Relaxed point defects in Al4MgSiAs6 (P-421m)

Each is one defect in a periodic cell, named by the atoms that it adds and removes. Nearby atoms may have rearranged, and its site needn't be the most stable one. Unless it was free, the lattice is the bulk crystal's, which may come from another functional.

Al in place of one Mg atom (Al65As96Mg15Si16, charge +1), relaxed in r2SCAN:
192
Lattice="11.4756 11.4756 0 -11.4756 11.4756 0 0 0 16.7828" pbc="T T T"
Al 2.861 8.605 0.008
Al 0 11.479 0
Al 5.739 11.483 0.008
Al -2.866 14.345 0
Al 2.865 14.344 0
Al -5.74 17.205 0.008
Al -0.001 17.21 0
Al -2.861 20.084 0.008
As -4.199 4.409 1.376
As 1.48 4.351 1.428
As 4.148 7.017 1.383
As -1.541 7.067 1.376
As -9.936 10.146 1.376
As -4.197 10.149 1.395
As 1.544 10.154 1.384
As 7.326 10.196 1.383
As -7.277 12.804 1.375
As -1.546 12.799 1.382
As 4.19 12.8 1.384
As 9.994 12.864 1.428
As -4.191 15.89 1.384
As 1.545 15.891 1.382
As -1.545 18.535 1.383
As 4.195 18.541 1.395
Mg -0.001 8.615 2.737
Mg 5.737 8.606 2.703
Mg -5.729 14.344 2.737
Mg -0.001 14.344 2.736
Mg 5.728 14.344 2.737
Mg 0 20.073 2.737
Al 0 2.869 2.764
Si -2.854 5.722 2.782
Mg -5.739 8.606 2.757
Si -8.623 11.491 2.781
Si -2.867 11.478 2.819
Si 2.867 11.477 2.82
Si -2.868 17.212 2.82
Si 2.866 17.211 2.819
Si 2.846 5.715 2.859
Si 8.629 11.499 2.859
As -1.452 4.32 4.16
As 4.241 4.367 4.196
As -4.202 7.071 4.186
As 1.498 7.11 4.196
As -7.274 10.143 4.185
As -1.503 10.111 4.188
As 4.241 10.103 4.172
As 9.977 10.103 4.196
As -4.234 12.842 4.189
As 1.503 12.841 4.188
As 7.234 12.846 4.196
As -10.025 12.893 4.161
As -1.503 15.847 4.187
As 4.233 15.847 4.188
As -4.242 18.586 4.173
As 1.502 18.578 4.189
Al 2.865 2.898 5.597
Al 0.029 5.734 5.597
Al 5.745 5.748 5.591
Al -2.862 8.604 5.581
Al 2.878 8.614 5.591
Al 8.596 8.599 5.591
Al -5.741 11.482 5.581
Al -0.001 11.479 5.585
Al 5.729 11.465 5.591
Al 11.445 11.479 5.598
Al -2.865 14.344 5.585
Al 2.864 14.344 5.585
Al 8.609 14.315 5.597
Al -0.001 17.209 5.586
Al 5.74 17.206 5.581
Al 2.862 20.085 5.581
As -1.396 1.474 7.01
As 1.394 4.264 7.011
As -7.13 7.216 6.977
As -1.394 7.196 6.977
As 4.344 7.214 6.991
As -4.347 9.998 6.977
As 1.395 10.002 6.984
As 7.13 10 6.991
As 4.342 12.949 6.984
As -7.149 12.951 6.977
As -1.394 12.952 6.991
As -4.343 15.74 6.984
As 1.393 15.738 6.991
As 7.148 15.738 6.978
As -1.396 18.687 6.984
As 1.393 21.493 6.978
Al -2.871 5.739 8.328
Al 2.876 5.746 8.337
Al -8.605 11.474 8.328
Al -2.87 11.475 8.32
Al 2.868 11.476 8.327
Al 8.598 11.468 8.337
Al -2.869 17.213 8.327
Al 2.869 17.214 8.32
Al 0 2.869 8.48
Al -5.738 8.606 8.453
Al 0.005 8.601 8.451
Al 5.738 8.606 8.467
Al -5.744 14.349 8.451
Al 0 14.344 8.467
Al 5.743 14.339 8.451
Al -0.006 20.088 8.451
As -1.479 4.347 9.797
As 4.264 4.343 9.797
As -4.265 7.134 9.794
As 1.474 7.134 9.797
As -7.211 10.08 9.794
As -1.473 10.075 9.786
As 4.261 10.083 9.797
As 10.001 10.08 9.798
As -9.998 12.866 9.797
As -4.27 12.872 9.785
As 1.477 12.867 9.8
As 7.21 12.87 9.797
As -1.478 15.822 9.8
As 4.269 15.818 9.786
As -4.262 18.607 9.797
As 1.472 18.615 9.785
Al -0.001 5.74 11.198
Al -2.869 8.609 11.196
Al 2.868 8.609 11.202
Al -11.475 11.473 11.198
Al -5.736 11.476 11.196
Al 0 11.468 11.2
Al 5.735 11.476 11.202
Al -8.605 14.344 11.198
Al -2.876 14.345 11.2
Al 2.876 14.344 11.2
Al 8.604 14.345 11.198
Al -5.735 17.213 11.202
Al -0.001 17.22 11.2
Al 5.735 17.213 11.196
Al -2.869 20.079 11.202
Al 2.868 20.08 11.196
As -1.369 1.5 12.591
As 1.368 4.238 12.59
As -7.107 7.238 12.595
As -1.367 7.239 12.593
As 4.376 7.245 12.596
As -4.369 9.976 12.594
As 1.367 9.966 12.607
As 7.099 9.969 12.595
As -7.106 12.978 12.593
As -1.37 12.975 12.592
As 4.378 12.977 12.608
As -4.378 15.712 12.607
As 1.369 15.714 12.592
As 7.105 15.712 12.593
As -1.367 18.723 12.608
As 1.366 21.45 12.593
Si -0.001 2.869 13.944
Mg -2.877 5.745 14.035
Mg 2.872 5.741 14.034
Si -5.738 8.607 13.956
Si -0.004 8.596 13.969
Si 5.737 8.607 13.972
Mg -8.6 11.469 14.035
Mg -2.868 11.477 14.049
Mg 8.602 11.471 14.034
Si -5.749 14.341 13.969
Si 0 14.344 13.956
Si 5.748 14.348 13.969
Mg 2.867 17.212 14.049
Si 0.003 20.093 13.969
Mg 2.872 11.472 14.056
Mg -2.872 17.216 14.056
As 1.323 1.546 15.382
As -1.324 4.192 15.383
As -4.417 7.285 15.397
As 1.329 7.269 15.41
As 7.057 7.288 15.419
As -7.06 9.929 15.397
As -1.321 9.926 15.405
As 4.419 9.926 15.419
As -4.419 13.025 15.405
As 1.321 13.023 15.398
As 7.076 13.016 15.41
As -7.077 15.673 15.41
As -1.322 15.666 15.398
As 4.418 15.665 15.405
As 1.32 18.764 15.405
As -1.329 21.421 15.41
Al -2.865 2.893 16.775
Al -5.746 5.747 16.778
Al -0.025 5.734 16.774
Al -8.597 8.6 16.778
Al -2.879 8.614 16.778
Al -11.452 11.48 16.775
Al -5.731 11.466 16.778
Al -8.611 14.32 16.775

Al in place of one Si atom (Al65As96Mg16Si15, charge -1), relaxed in r2SCAN:
192
Lattice="11.4756 11.4756 0 -11.4756 11.4756 0 0 0 16.7828" pbc="T T T"
Al -2.868 2.909 0.016
Al -5.732 5.735 0.003
Al -0.041 5.736 0.015
Al -8.609 8.612 0.003
Al -2.867 8.601 0.003
Al -11.435 11.476 0.015
Al -5.744 11.477 0.004
Al -8.608 14.303 0.016
As -4.215 4.42 1.418
As 1.548 4.418 1.376
As -1.552 7.083 1.417
As 4.193 7.062 1.382
As -9.924 10.129 1.418
As 1.544 10.149 1.38
As -4.192 10.152 1.379
As 7.282 10.151 1.383
As -7.261 12.793 1.417
As -1.549 12.795 1.375
As 4.195 12.8 1.38
As 9.927 12.795 1.375
As -4.196 15.888 1.38
As 1.549 15.893 1.376
As -1.544 18.54 1.38
As 4.192 18.536 1.378
Mg 0 2.868 2.72
Mg -5.738 8.606 2.733
Mg 5.738 8.606 2.731
Mg 0 14.344 2.719
Si -2.877 5.745 2.832
Si 2.865 5.734 2.812
Mg 0.003 8.615 2.753
Si -8.599 11.467 2.832
Si -2.87 11.474 2.817
Si 2.866 11.477 2.81
Si 8.611 11.479 2.812
Mg -5.729 14.347 2.753
Mg 5.729 14.341 2.753
Si -2.866 17.211 2.81
Si 2.87 17.215 2.817
Mg -0.003 20.073 2.753
As -1.502 4.37 4.187
As 4.234 4.376 4.189
As -4.244 7.112 4.198
As 1.507 7.102 4.19
As -7.233 10.101 4.197
As -1.505 10.117 4.194
As 4.232 10.112 4.179
As 9.968 10.11 4.189
As -9.974 12.842 4.187
As -4.227 12.839 4.195
As 1.497 12.847 4.176
As 7.241 12.836 4.19
As -1.498 15.841 4.175
As 4.227 15.849 4.194
As -4.233 18.576 4.18
As 1.505 18.571 4.195
Al 0 -0.001 5.583
Al -2.869 2.869 5.583
Al 2.869 2.868 5.583
Al -5.741 5.739 5.588
Al -0.001 5.737 5.583
Al 5.74 5.739 5.58
Al -8.605 8.603 5.588
Al -2.872 8.609 5.588
Al 2.87 8.608 5.58
Al 8.605 8.604 5.58
Al -5.735 11.473 5.588
Al 0 11.486 5.581
Al 5.735 11.473 5.58
Al -2.858 14.344 5.581
Al 2.858 14.344 5.581
Al 0 17.202 5.582
As -1.393 1.476 6.985
As 1.392 4.261 6.985
As -7.133 7.211 6.995
As -1.397 7.214 6.984
As 4.348 7.217 6.981
As -4.342 10.002 6.995
As 1.395 10.011 6.977
As 7.127 9.995 6.981
As -7.13 12.947 6.984
As 4.333 12.95 6.976
As -1.39 12.954 6.994
As -4.333 15.739 6.977
As 1.39 15.734 6.994
As 7.13 15.741 6.985
As -1.395 18.677 6.976
As 1.397 21.474 6.985
Al -2.864 5.732 8.328
Al 2.872 5.74 8.313
Al -8.612 11.48 8.328
Al -2.867 11.476 8.329
Al 2.869 11.474 8.323
Al 8.603 11.471 8.313
Al -2.87 17.213 8.323
Al 2.867 17.211 8.329
Al 0.003 8.615 8.443
Al -5.729 14.347 8.443
Al 5.729 14.341 8.443
Al -0.003 20.073 8.443
Al 0 2.868 8.466
Al -5.738 8.606 8.465
Al 5.738 8.606 8.458
Al 0 14.344 8.468
As -1.476 4.344 9.794
As 4.284 4.346 9.764
As -4.262 7.13 9.794
As 1.477 7.152 9.763
As -7.214 10.082 9.795
As -1.472 10.08 9.792
As 4.263 10.081 9.795
As 9.998 10.06 9.764
As -10 12.868 9.794
As -4.264 12.872 9.792
As 1.477 12.867 9.798
As 7.191 12.867 9.763
As -1.477 15.821 9.799
As 4.264 15.816 9.792
As -4.263 18.607 9.795
As 1.472 18.608 9.791
Al 2.869 2.904 11.18
Al -5.73 5.73 11.203
Al 0.036 5.738 11.18
Al 5.732 5.736 11.194
Al -8.614 8.613 11.203
Al -2.862 8.599 11.203
Al 2.868 8.6 11.194
Al 8.608 8.612 11.194
Al -5.745 11.482 11.203
Al 0.002 11.469 11.201
Al 5.744 11.476 11.194
Al 11.439 11.474 11.18
Al -2.875 14.346 11.201
Al 2.875 14.342 11.201
Al 8.606 14.308 11.18
Al -0.002 17.219 11.201
As -1.403 1.466 12.534
As 1.402 4.271 12.534
As -7.101 7.243 12.591
As -1.359 7.228 12.587
As 4.368 7.236 12.599
As -4.375 9.969 12.59
As 1.368 9.968 12.597
As 7.108 9.976 12.599
As -7.116 12.985 12.587
As -1.368 12.976 12.594
As 4.376 12.976 12.598
As -4.376 15.712 12.597
As 1.367 15.712 12.594
As 7.116 15.702 12.586
As -1.368 18.719 12.598
As 1.358 21.46 12.586
Al 0 2.869 13.948
Mg 2.853 5.721 14.028
Si -5.738 8.606 13.971
Si 0 8.593 13.962
Si 5.737 8.606 13.952
Mg -2.873 11.47 14.045
Mg 2.873 11.471 14.046
Mg 8.622 11.49 14.028
Si -5.751 14.345 13.963
Si 0 14.344 13.961
Si 5.751 14.343 13.962
Mg -2.873 17.216 14.046
Mg 2.873 17.217 14.045
Si -0.001 20.095 13.963
Mg -2.853 5.721 14.063
Mg -8.623 11.49 14.063
As 1.349 1.519 15.449
As -1.35 4.218 15.449
As -4.411 7.28 15.396
As 1.314 7.271 15.408
As 7.057 7.287 15.401
As -7.065 9.933 15.397
As -1.324 9.925 15.396
As 4.419 9.925 15.401
As -4.419 13.02 15.395
As 1.323 13.021 15.399
As 7.074 13.03 15.408
As -7.074 15.658 15.409
As -1.324 15.668 15.399
As 4.419 15.669 15.396
As 1.324 18.763 15.396
As -1.314 21.418 15.409
Al 5.729 5.732 16.775
Al 2.864 8.598 16.775
Al 8.611 8.615 16.775
Al -0.002 11.469 16.778
Al 5.746 11.48 16.775
Al -2.875 14.342 16.778
Al 2.875 14.346 16.778
Al 0.002 17.218 16.778

Mg in place of one Al atom (Al63As96Mg17Si16, charge -1), relaxed in r2SCAN:
192
Lattice="11.4756 11.4756 0 -11.4756 11.4756 0 0 0 16.7828" pbc="T T T"
Mg 0.001 0.001 -0.001
Al -2.875 2.875 0.028
Al -5.738 5.738 0.002
Al -0.002 5.726 0.003
Al 5.738 5.738 -0.001
Al -8.601 8.601 0.029
Al -2.872 8.602 0.001
Al 2.873 8.604 0
Al -0.001 11.476 0
Al -2.874 14.347 0
Al 2.871 14.349 0.001
Al 0.001 17.225 0.003
As -4.202 4.433 1.383
As 1.547 4.406 1.386
As -1.543 7.062 1.383
As 4.193 7.061 1.388
As -9.861 10.111 1.432
As -4.196 10.152 1.379
As 1.547 10.153 1.383
As 7.284 10.151 1.381
As -7.285 12.8 1.381
As -1.548 12.799 1.383
As 4.195 12.8 1.378
As 9.86 12.841 1.431
As -4.194 15.891 1.389
As 1.543 15.89 1.383
As -1.548 18.546 1.385
As 4.201 18.518 1.383
Mg -0.015 2.852 2.734
Mg -5.742 8.602 2.737
Mg 0.002 8.603 2.736
Mg 5.742 8.612 2.733
Mg -5.743 14.338 2.733
Mg -0.002 14.347 2.736
Mg 5.741 14.348 2.737
Mg 0.014 20.098 2.734
Si -2.868 5.739 2.822
Si 2.862 5.734 2.816
Si -8.574 11.437 2.827
Si -2.874 11.473 2.818
Si 2.873 11.478 2.818
Si 8.574 11.514 2.826
Si -2.863 17.217 2.817
Si 2.867 17.213 2.822
As -1.501 4.376 4.197
As 4.233 4.372 4.187
As -4.234 7.106 4.191
As 1.5 7.1 4.193
As -7.203 10.108 4.223
As -1.505 10.106 4.185
As 4.232 10.109 4.193
As 9.958 10.125 4.174
As -9.959 12.826 4.175
As -4.233 12.843 4.193
As 1.504 12.845 4.185
As 7.202 12.843 4.223
As 4.233 15.846 4.19
As -1.5 15.851 4.193
As -4.234 18.58 4.188
As 1.5 18.576 4.197
Al -0.001 0 5.569
Al -5.739 5.738 5.585
Al -0.005 5.737 5.592
Al 5.737 5.738 5.579
Al -8.602 8.608 5.586
Al -2.869 8.604 5.588
Al 2.865 8.605 5.583
Al 8.608 8.62 5.575
Al -5.721 11.474 5.607
Al 0 11.476 5.574
Al 5.72 11.477 5.607
Al -8.609 14.331 5.575
Al -2.866 14.346 5.583
Al 2.868 14.347 5.588
Al 8.601 14.343 5.586
Al 0.004 17.214 5.592
As -1.393 1.472 6.986
As 1.398 4.258 6.985
As -7.13 7.211 6.991
As -1.394 7.217 6.995
As 4.344 7.213 6.985
As -4.331 9.997 7.004
As 1.391 10.008 6.982
As 7.128 10 6.994
As -1.392 12.944 6.982
As -7.129 12.951 6.994
As 4.33 12.954 7.004
As -4.345 15.739 6.985
As 1.393 15.735 6.996
As 7.129 15.741 6.991
As -1.399 18.693 6.985
As 1.392 21.479 6.986
Al -2.872 5.737 8.324
Al 2.869 5.736 8.319
Al -8.609 11.475 8.326
Al -2.86 11.474 8.329
Al 2.859 11.477 8.329
Al 8.608 11.476 8.325
Al -2.871 17.215 8.319
Al 2.871 17.213 8.324
Al 0 2.867 8.457
Al -5.74 8.605 8.464
Al 0.001 8.616 8.454
Al 5.738 8.604 8.458
Al -5.738 14.347 8.459
Al -0.002 14.335 8.454
Al 5.739 14.346 8.464
Al -0.001 20.084 8.457
As -1.476 4.347 9.789
As 4.265 4.346 9.792
As -4.264 7.131 9.797
As 1.478 7.146 9.778
As -7.218 10.077 9.798
As -1.469 10.084 9.801
As 4.259 10.083 9.788
As 10.003 10.083 9.797
As -10.004 12.868 9.797
As -4.26 12.869 9.787
As 1.468 12.868 9.801
As 7.217 12.875 9.797
As -1.479 15.806 9.779
As 4.263 15.821 9.798
As -4.265 18.605 9.791
As 1.475 18.605 9.789
Al 0 0 11.214
Al -2.856 2.867 11.208
Al 2.867 2.874 11.197
Al -5.738 5.738 11.205
Al 5.738 5.738 11.197
Al 0.001 5.755 11.176
Al -2.871 8.609 11.2
Al 2.871 8.607 11.195
Al -5.739 11.479 11.191
Al 0 11.475 11.209
Al 5.738 11.472 11.191
Al -2.872 14.343 11.195
Al 2.87 14.341 11.2
Al -0.002 17.196 11.176
Al -2.868 20.077 11.197
Al 2.855 20.083 11.208
As -1.35 1.517 12.608
As 1.367 4.274 12.559
As -7.105 7.242 12.596
As -1.368 7.242 12.59
As 4.369 7.242 12.592
As -4.375 9.976 12.59
As 1.37 9.972 12.597
As 7.1 9.975 12.585
As -7.101 12.976 12.586
As -1.37 12.98 12.598
As 4.374 12.975 12.59
As -4.37 15.71 12.591
As 1.367 15.709 12.589
As 7.104 15.709 12.595
As -1.368 18.678 12.56
As 1.35 21.434 12.608
Si 0.038 2.901 13.955
Mg 2.872 5.735 14.046
Si -5.743 8.613 13.965
Si 0.002 8.602 13.963
Si 5.737 8.608 13.96
Mg -8.623 11.49 14.048
Mg -2.873 11.473 14.047
Mg 2.872 11.477 14.047
Mg 8.623 11.461 14.049
Si -5.738 14.343 13.96
Si -0.003 14.349 13.963
Si 5.742 14.338 13.965
Mg -2.873 17.216 14.046
Si -0.039 20.05 13.956
Mg -2.863 5.733 14.051
Mg 2.862 17.217 14.051
As 1.366 1.617 15.35
As -1.324 4.191 15.402
As -4.417 7.283 15.394
As 1.323 7.281 15.404
As 7.042 7.274 15.399
As -7.07 9.928 15.398
As -1.323 9.928 15.4
As 4.414 9.932 15.4
As -4.415 13.02 15.4
As 1.322 13.024 15.399
As 7.07 13.023 15.397
As -7.043 15.678 15.4
As -1.324 15.67 15.405
As 4.416 15.668 15.395
As 1.324 18.76 15.402
As -1.366 21.336 15.351
Al 2.875 2.876 16.755
Al 8.601 8.601 16.755
Al -5.75 11.477 16.781
Al 5.749 11.474 16.781
